Relaxed point defects in Ga2O3 (R-3c)

Each is one defect in a periodic cell, named by the atoms that it adds and removes. Nearby atoms may have rearranged, and its site needn't be the most stable one. Unless it was free, the lattice is the bulk crystal's, which may come from another functional.

One O vacancy (Ga32O47), relaxed in r2SCAN:
79
Lattice="4.9846 8.6336 0 4.9846 -8.6336 0 0 5.7557 -8.9614" pbc="T T T"
Ga 4.989 -0.005 -8.666
Ga 2.495 4.314 -8.672
Ga 7.463 4.282 -8.675
Ga 4.979 8.641 -8.664
O 8.186 5.874 -7.859
O 3.263 8.492 -7.868
O 5.949 -1.469 -7.818
O 3.257 -0.137 -7.828
O 5.746 1.555 -7.836
O 3.477 2.875 -7.848
O 8.461 2.871 -7.825
O 0.765 4.214 -7.81
O 5.739 4.183 -7.846
O 3.251 5.865 -7.839
O 5.967 7.2 -7.841
O 5.751 10.211 -7.837
Ga 4.899 -2.877 -7.088
Ga 2.502 1.445 -7.013
Ga 7.49 1.368 -7.023
Ga 4.987 5.762 -7.02
Ga 4.993 2.879 -6.425
Ga 7.467 7.212 -6.42
Ga 4.992 11.505 -6.421
Ga 2.399 6.961 -6.248
O 4.269 -1.603 -5.602
O 6.733 0.073 -5.601
O 4.012 1.443 -5.602
O 6.73 2.731 -5.602
O 1.749 2.805 -5.601
O 4.248 4.452 -5.605
O 9.254 4.481 -5.599
O 6.522 5.756 -5.601
O 4.248 7.059 -5.597
O 6.73 8.78 -5.599
O 4.012 10.068 -5.6
Ga 2.399 4.55 -4.954
Ga 4.992 0.006 -4.781
Ga 7.467 4.3 -4.781
Ga 4.993 8.632 -4.777
Ga 7.486 1.432 -4.188
Ga 2.505 1.51 -4.179
Ga 4.987 5.749 -4.182
Ga 4.899 -2.879 -4.114
O 5.949 -4.286 -3.384
O 5.75 -1.336 -3.392
O 3.476 0.007 -3.377
O 8.461 0.003 -3.354
O 0.762 1.323 -3.366
O 5.751 1.301 -3.365
O 8.241 3.015 -3.374
O 5.967 4.311 -3.36
O 3.251 5.647 -3.363
O 5.739 7.328 -3.356
O 3.202 -2.996 -3.343
O 3.263 3.02 -3.334
Ga 4.989 -5.751 -2.536
Ga 2.478 -1.404 -2.526
Ga 7.479 -1.436 -2.53
Ga 4.979 2.871 -2.538
Ga 2.508 4.3 -1.996
Ga 4.974 0.007 -1.946
Ga 7.461 4.324 -1.935
Ga 4.987 8.642 -1.941
O 4.219 -4.444 -1.127
O 6.724 -2.764 -1.128
O 4.009 -1.446 -1.136
O 1.739 -0.113 -1.113
O 6.71 -0.139 -1.135
O 4.235 1.559 -1.116
O 9.204 1.566 -1.113
O 1.503 2.878 -1.12
O 6.499 2.878 -1.12
O 4.235 4.196 -1.125
O 6.71 5.895 -1.105
O 4.009 7.202 -1.105
Ga 4.987 -2.887 -0.299
Ga 7.461 1.432 -0.305
Ga 4.974 5.749 -0.294
Ga 2.508 1.456 -0.245
